Relaxed crystal structures

Sm2AlGe6 (C2/m), relaxed in r2SCAN:
{"group": "C2/m", "cell": {"a": 8.341, "b": 8.62, "c": 10.615, "beta": 101.98}, "sites": [["Sm", "8j", 0.0894, 0.2472, 0.3366], ["Al", "4i", 0.1975, 0, 0.8021], ["Ge", "4i", 0.0706, 0, 0.1153], ["Ge", "4i", 0.1458, 0, 0.5603], ["Ge", "4i", 0.3652, 0, 0.4155], ["Ge", "4i", 0.4914, 0, 0.1158], ["Ge", "8j", 0.2178, 0.2874, 0.8843]]}

SmAg2Ge2 (I4/mmm), relaxed in r2SCAN:
{"group": "I4/mmm", "cell": {"a": 4.243, "c": 11.085}, "sites": [["Sm", "2a", 0, 0, 0], ["Ag", "4d", 0, 0.5, 0.25], ["Ge", "4e", 0, 0, 0.3911]]}

Sm2InGe2 (P4/mbm), relaxed in r2SCAN:
{"group": "P4/mbm", "cell": {"a": 7.459, "c": 4.288}, "sites": [["Sm", "4g", 0.1794, 0.6794, 0], ["In", "2b", 0, 0, 0.5], ["Ge", "4h", 0.3811, 0.8811, 0.5]]}

SmAuGe (P63mc), relaxed in r2SCAN:
{"group": "P6_3mc", "cell": {"a": 4.444, "c": 7.671}, "sites": [["Sm", "2a", 0, 0, 0], ["Au", "2b", "1/3", "2/3", 0.226], ["Ge", "2b", "1/3", "2/3", 0.7859]]}

SmCo2Ge2 (I4/mmm), relaxed in r2SCAN:
{"group": "I4/mmm", "cell": {"a": 4.052, "c": 9.904}, "sites": [["Sm", "2a", 0, 0, 0], ["Co", "4d", 0, 0.5, 0.25], ["Ge", "4e", 0, 0, 0.3674]]}

SmCo2Ge2 (I4/mmm), relaxed in PBEsol:
{"group": "I4/mmm", "cell": {"a": 3.935, "c": 10.102}, "sites": [["Sm", "2a", 0, 0, 0], ["Co", "4d", 0, 0.5, 0.25], ["Ge", "4e", 0, 0, 0.3703]]}

Sm2Al3Ge4 (Cmce), relaxed in r2SCAN:
{"group": "Cmce", "cell": {"a": 6.065, "b": 14.815, "c": 7.898}, "sites": [["Sm", "8f", 0, 0.1142, 0.4184], ["Al", "4a", 0, 0, 0], ["Al", "8e", 0.25, 0.2843, 0.25], ["Ge", "8e", 0.25, 0.4538, 0.25], ["Ge", "8f", 0, 0.1868, 0.054]]}

SmAlGe (I41md), relaxed in r2SCAN:
{"group": "I4_1md", "cell": {"a": 4.212, "c": 14.61}, "sites": [["Sm", "4a", 0, 0, 0], ["Al", "4a", 0, 0, 0.4159], ["Ge", "4a", 0, 0, 0.5816]]}

Li4Sm3Ge4 (Immm), relaxed in r2SCAN:
{"group": "Immm", "cell": {"a": 4.374, "b": 6.784, "c": 14.519}, "sites": [["Li", "8l", 0, 0.3095, 0.328], ["Sm", "2a", 0, 0, 0], ["Sm", "4j", 0.5, 0, 0.3693], ["Ge", "4h", 0, 0.1858, 0.5], ["Ge", "4i", 0, 0, 0.213]]}

SmTiGe (I4/mmm), relaxed in r2SCAN:
{"group": "I4/mmm", "cell": {"a": 4.106, "c": 15.704}, "sites": [["Sm", "4e", 0, 0, 0.1741], ["Ti", "4c", 0, 0.5, 0], ["Ge", "4e", 0, 0, 0.3809]]}

SmRuGe (P4/nmm), relaxed in r2SCAN:
{"group": "P4/nmm", "origin": 2, "cell": {"a": 4.297, "c": 6.692}, "sites": [["Sm", "2c", 0.25, 0.25, 0.3099], ["Ru", "2a", 0.75, 0.25, 0], ["Ge", "2c", 0.25, 0.25, 0.8032]]}

SmCoGe (Pnma), relaxed in r2SCAN:
{"group": "Pnma", "cell": {"a": 7.238, "b": 4.389, "c": 7.001}, "sites": [["Sm", "4c", 0.0259, 0.25, 0.195], ["Co", "4c", 0.349, 0.25, 0.929], ["Ge", "4c", 0.1955, 0.25, 0.6053]]}
